Relaxed surfaces of CdMg2Se3 (Cmc21)

Miller indices refer to the conventional cell with roughly a = 12.7 Å, b = 7.3 Å, c = 6.9 Å. A slab's termination, or an adsorbate's site, needn't be the most stable one. Unless it was free, the lattice is the bulk crystal's, which may come from another functional.

A (110) slab (4 Cd, 8 Mg and 12 Se atoms), relaxed in r2SCAN:
24
Lattice="6.9109 0 0 0 7.3713 0 0 0 25.0229" pbc="T T F"
Se 2.589 2.277 7.052
Se 6.139 5.017 7.082
Mg 0.235 2.812 7.669
Cd 3.71 4.489 7.708
Mg 3.381 1.192 9.211
Mg 6.842 6.16 9.238
Se 5.98 1.227 9.283
Se 2.524 6.139 9.398
Se 2.601 2.475 11.344
Se 5.97 4.987 11.394
Cd 6.839 2.466 11.492
Mg 3.386 4.93 11.504
Cd 3.384 1.217 13.53
Mg 6.842 6.124 13.519
Se 2.514 6.066 13.629
Se 6.056 1.208 13.679
Se 5.979 4.915 15.625
Se 2.525 2.455 15.74
Mg 6.837 2.491 15.812
Mg 3.386 4.893 15.785
Cd 0.255 6.565 17.314
Mg 3.691 0.87 17.354
Se 2.684 6.037 17.941
Se 6.044 1.406 17.97

A (100) slab (4 Cd, 8 Mg and 12 Se atoms), relaxed in r2SCAN with the first 8 atoms held:
24
Lattice="6.9109 0 0 0 7.3724 0 0 0 25.0019" pbc="T T F"
Cd 3.457 2.438 11.429
Se 6.12 2.399 11.429
Cd 0.002 4.934 11.429
Se 2.664 4.973 11.429
Se 2.576 1.197 13.61
Mg 6.91 1.22 13.573
Mg 3.454 6.152 13.573
Se 6.032 6.176 13.61
Se 6.093 2.375 7.099
Se 2.638 4.997 7.099
Mg 3.708 2.819 7.641
Mg 0.253 4.553 7.641
Se 2.565 1.211 9.246
Mg 6.873 1.231 9.226
Mg 3.417 6.142 9.226
Se 6.02 6.162 9.246
Se 6.032 2.471 15.635
Se 2.576 4.902 15.635
Mg 3.434 2.465 15.726
Mg 6.889 4.907 15.726
Cd 0.324 0.836 17.324
Cd 3.78 6.536 17.324
Se 2.739 1.423 17.951
Se 6.195 5.949 17.951

A (010) slab (6 Cd, 12 Mg and 18 Se atoms), relaxed in r2SCAN:
36
Lattice="6.9109 0 0 0 12.7668 0 0 0 23.0449" pbc="T T F"
Se 6.085 4.185 6.99
Se 6.085 8.582 6.99
Se 6.196 0 7.055
Mg 3.765 4.247 7.791
Mg 3.765 8.519 7.791
Cd 3.814 0 7.87
Cd 6.761 6.383 8.24
Mg 6.813 2.131 8.306
Mg 6.813 10.636 8.306
Se 2.581 6.383 8.453
Se 2.516 2.175 8.551
Se 2.516 10.592 8.551
Se 5.932 2.178 10.785
Se 5.932 10.588 10.785
Se 6.028 6.383 10.873
Mg 3.352 2.142 11.012
Cd 3.361 6.383 11.034
Mg 3.352 10.625 11.012
Cd 6.816 0 12.011
Mg 6.808 4.241 12.033
Mg 6.808 8.525 12.033
Se 2.573 0 12.172
Se 2.477 4.205 12.26
Se 2.477 8.562 12.26
Se 5.971 4.209 14.494
Se 5.971 8.558 14.494
Se 6.037 0 14.592
Mg 3.358 4.252 14.738
Mg 3.358 8.515 14.738
Cd 3.305 0 14.805
Cd 0.358 6.383 15.175
Mg 0.31 2.136 15.254
Mg 0.31 10.631 15.254
Se 2.74 6.383 15.99
Se 2.629 2.198 16.055
Se 2.629 10.569 16.055

A (310) slab (6 Cd, 12 Mg and 18 Se atoms), relaxed in r2SCAN:
36
Lattice="6.9109 0 0 0 12.7687 0 0 0 23.0402" pbc="T T F"
Se 2.731 4.313 6.966
Se 2.631 12.707 6.991
Se 2.632 8.505 7.086
Cd 0.364 4.276 7.835
Mg 0.295 8.523 7.817
Mg 0.311 12.753 7.789
Cd 3.318 2.113 8.272
Mg 3.355 6.401 8.305
Mg 3.352 10.629 8.277
Se 5.974 10.646 8.447
Se 6.034 2.087 8.548
Se 5.967 6.436 8.548
Se 2.477 6.319 10.784
Se 2.566 10.689 10.788
Se 2.485 2.127 10.874
Mg 6.815 2.135 11.022
Mg 6.808 6.364 11.006
Cd 6.81 10.663 11.019
Mg 3.352 0.017 12.034
Mg 3.359 4.246 12.018
Cd 3.354 8.487 12.021
Se 5.94 4.255 12.166
Se 5.933 0.062 12.256
Se 6.022 8.461 12.252
Se 2.579 4.295 14.492
Se 2.512 12.714 14.492
Se 2.519 8.504 14.593
Mg 6.81 12.749 14.736
Cd 6.774 4.268 14.768
Mg 6.807 8.521 14.763
Cd 3.819 2.106 15.205
Mg 3.751 10.627 15.223
Mg 3.766 6.397 15.252
Se 6.086 6.443 16.049
Se 6.087 10.644 15.954
Se 6.187 2.068 16.074
